Relaxed surfaces of Pd2AgBi (Fm-3m)

Miller indices refer to the conventional cell with roughly a = 6.6 Å. A slab's termination, or an adsorbate's site, needn't be the most stable one. Unless it was free, the lattice is the bulk crystal's, which may come from another functional.

A (110) slab (4 Ag, 4 Bi and 8 Pd atoms), relaxed in RPBE:
16
Lattice="4.7793 0 0 0 6.7589 0 0 0 21.6289" pbc="T T F"
Bi 0 3.379 7.013
Ag 0 0 7.19
Pd 2.39 1.842 7.494
Pd 2.39 4.917 7.494
Pd 0 1.817 9.429
Pd 0 4.942 9.429
Bi 2.39 0 9.654
Ag 2.39 3.379 9.89
Ag 0 0 11.739
Bi 0 3.379 11.975
Pd 2.39 1.563 12.2
Pd 2.39 5.196 12.2
Pd 0 1.537 14.135
Pd 0 5.222 14.135
Ag 2.39 3.379 14.439
Bi 2.39 0 14.616

A (110) slab with OH added as an adsorbate (8 Ag, 8 Bi, 1 H, 1 O and 16 Pd atoms), relaxed in RPBE with the first 16 atoms held:
34
Lattice="4.7793 6.7589 0 -4.7793 6.7589 0 0 0 21.6289" pbc="T T F"
Bi 0 3.379 5.763
Bi 0 10.138 5.763
Ag 0 0 5.94
Ag 0 6.759 5.94
Pd -2.39 4.917 6.244
Pd 2.39 4.917 6.244
Pd -2.39 8.601 6.244
Pd 2.39 8.601 6.244
Pd 0 1.817 8.179
Pd 0 4.942 8.179
Pd 0 8.576 8.179
Pd 0 11.701 8.179
Bi -2.39 6.759 8.404
Bi 2.39 6.759 8.404
Ag -2.39 3.379 8.64
Ag 2.39 3.379 8.64
Ag 0 6.769 10.483
Ag 0 13.515 10.484
Bi 0 3.383 10.706
Bi 0 10.143 10.684
Pd -2.374 5.192 10.958
Pd 2.374 5.192 10.958
Pd -2.405 8.335 10.958
Pd 2.405 8.335 10.958
Pd 0 1.393 12.944
Pd 0 5.382 12.944
Pd 0 8.341 12.86
Pd 0 11.948 12.861
Ag -2.267 10.143 13.229
Ag 2.267 10.143 13.229
Bi -2.39 6.764 13.364
Bi 2.39 6.764 13.364
O 0 3.388 14.082
H 0 3.388 15.054

A (110) slab with OH added as an adsorbate (8 Ag, 8 Bi, 1 H, 1 O and 16 Pd atoms), relaxed in RPBE with the first 16 atoms held:
34
Lattice="4.7793 6.7589 0 -4.7793 6.7589 0 0 0 21.6289" pbc="T T F"
Bi 0 3.379 5.763
Bi 0 10.138 5.763
Ag 0 0 5.94
Ag 0 6.759 5.94
Pd -2.39 4.917 6.244
Pd 2.39 4.917 6.244
Pd -2.39 8.601 6.244
Pd 2.39 8.601 6.244
Pd 0 1.817 8.179
Pd 0 4.942 8.179
Pd 0 8.576 8.179
Pd 0 11.701 8.179
Bi -2.39 6.759 8.404
Bi 2.39 6.759 8.404
Ag -2.39 3.379 8.64
Ag 2.39 3.379 8.64
Ag -0.011 0.022 10.494
Ag -0.011 6.737 10.494
Bi -0.023 3.379 10.72
Bi -0.002 10.138 10.707
Pd -2.397 5.232 10.925
Pd 2.382 8.286 10.925
Pd 2.369 5.13 10.977
Pd -2.411 8.388 10.977
Pd 0.005 8.275 12.862
Pd 0.005 12.001 12.862
Pd -0.106 1.457 12.964
Pd -0.106 5.302 12.964
Ag 2.246 10.138 13.152
Bi 2.347 6.73 13.347
Bi -2.432 6.788 13.347
Ag -2.115 10.138 13.326
O 0.428 3.38 14.128
H 0.263 3.38 15.085

A (110) slab with OH added as an adsorbate (8 Ag, 8 Bi, 1 H, 1 O and 16 Pd atoms), relaxed in RPBE with the first 16 atoms held:
34
Lattice="4.7793 6.7589 0 -4.7793 6.7589 0 0 0 21.6289" pbc="T T F"
Bi 0 3.379 5.763
Bi 0 10.138 5.763
Ag 0 0 5.94
Ag 0 6.759 5.94
Pd -2.39 4.917 6.244
Pd 2.39 4.917 6.244
Pd -2.39 8.601 6.244
Pd 2.39 8.601 6.244
Pd 0 1.817 8.179
Pd 0 4.942 8.179
Pd 0 8.576 8.179
Pd 0 11.701 8.179
Bi -2.39 6.759 8.404
Bi 2.39 6.759 8.404
Ag -2.39 3.379 8.64
Ag 2.39 3.379 8.64
Ag -0.03 6.759 10.48
Ag 4.76 6.759 10.479
Bi -0.02 3.382 10.734
Bi -0.02 10.135 10.734
Pd -2.419 5.17 10.914
Pd -2.419 8.348 10.914
Pd 2.362 5.206 10.953
Pd 2.362 8.312 10.953
Pd -0.013 1.506 12.874
Pd -0.055 5.257 12.878
Pd -0.055 8.261 12.878
Pd -0.013 12.012 12.874
Ag 2.362 3.375 13.168
Ag 2.362 10.143 13.168
Bi 2.357 6.759 13.366
Bi -2.429 6.759 13.555
O -2.536 6.759 15.731
H -1.63 6.759 16.089

A (110) slab with O2H added as an adsorbate (8 Ag, 8 Bi, 1 H, 2 O and 16 Pd atoms), relaxed in RPBE with the first 16 atoms held:
35
Lattice="4.7793 6.7589 0 -4.7793 6.7589 0 0 0 21.6289" pbc="T T F"
Bi 0 3.379 5.763
Bi 0 10.138 5.763
Ag 0 0 5.94
Ag 0 6.759 5.94
Pd -2.39 4.917 6.244
Pd 2.39 4.917 6.244
Pd -2.39 8.601 6.244
Pd 2.39 8.601 6.244
Pd 0 1.817 8.179
Pd 0 4.942 8.179
Pd 0 8.576 8.179
Pd 0 11.701 8.179
Bi -2.39 6.759 8.404
Bi 2.39 6.759 8.404
Ag -2.39 3.379 8.64
Ag 2.39 3.379 8.64
Ag -0.009 0.012 10.489
Ag -0.009 6.747 10.488
Bi -0.02 3.38 10.727
Bi -0.005 10.138 10.703
Pd -2.386 5.234 10.927
Pd 2.393 8.283 10.927
Pd 2.363 5.147 10.975
Pd -2.417 8.372 10.975
Pd 0.004 8.275 12.858
Pd 0.004 12.001 12.857
Pd -0.079 1.462 12.956
Pd -0.077 5.296 12.953
Ag 2.234 10.138 13.128
Ag -2.139 10.139 13.273
Bi 2.358 6.739 13.355
Bi -2.421 6.777 13.354
O 0.387 3.373 14.172
O 0.45 3.363 15.664
H -0.501 3.367 15.885

A (110) slab with O2H added as an adsorbate (8 Ag, 8 Bi, 1 H, 2 O and 16 Pd atoms), relaxed in RPBE with the first 16 atoms held:
35
Lattice="4.7793 6.7589 0 -4.7793 6.7589 0 0 0 21.6289" pbc="T T F"
Bi 0 3.379 5.763
Bi 0 10.138 5.763
Ag 0 0 5.94
Ag 0 6.759 5.94
Pd -2.39 4.917 6.244
Pd 2.39 4.917 6.244
Pd -2.39 8.601 6.244
Pd 2.39 8.601 6.244
Pd 0 1.817 8.179
Pd 0 4.942 8.179
Pd 0 8.576 8.179
Pd 0 11.701 8.179
Bi -2.39 6.759 8.404
Bi 2.39 6.759 8.404
Ag -2.39 3.379 8.64
Ag 2.39 3.379 8.64
Ag -4.77 6.745 10.465
Ag 0.032 6.703 10.512
Bi 0.008 3.373 10.708
Bi 0.007 10.137 10.744
Pd 2.395 8.314 10.886
Pd 2.386 5.118 11.015
Pd -2.341 5.23 10.988
Pd -2.345 8.341 10.976
Pd -0.026 1.529 12.831
Pd 0.001 8.231 12.863
Pd -0.012 12.015 12.87
Pd -0.178 5.101 12.999
Ag 2.281 10.079 13.169
Bi 2.395 6.804 13.306
Ag -2.254 10.025 13.295
Bi -2.44 6.763 13.403
O 1.131 4.548 14.687
O 0.456 3.817 15.789
H 0.374 4.54 16.44
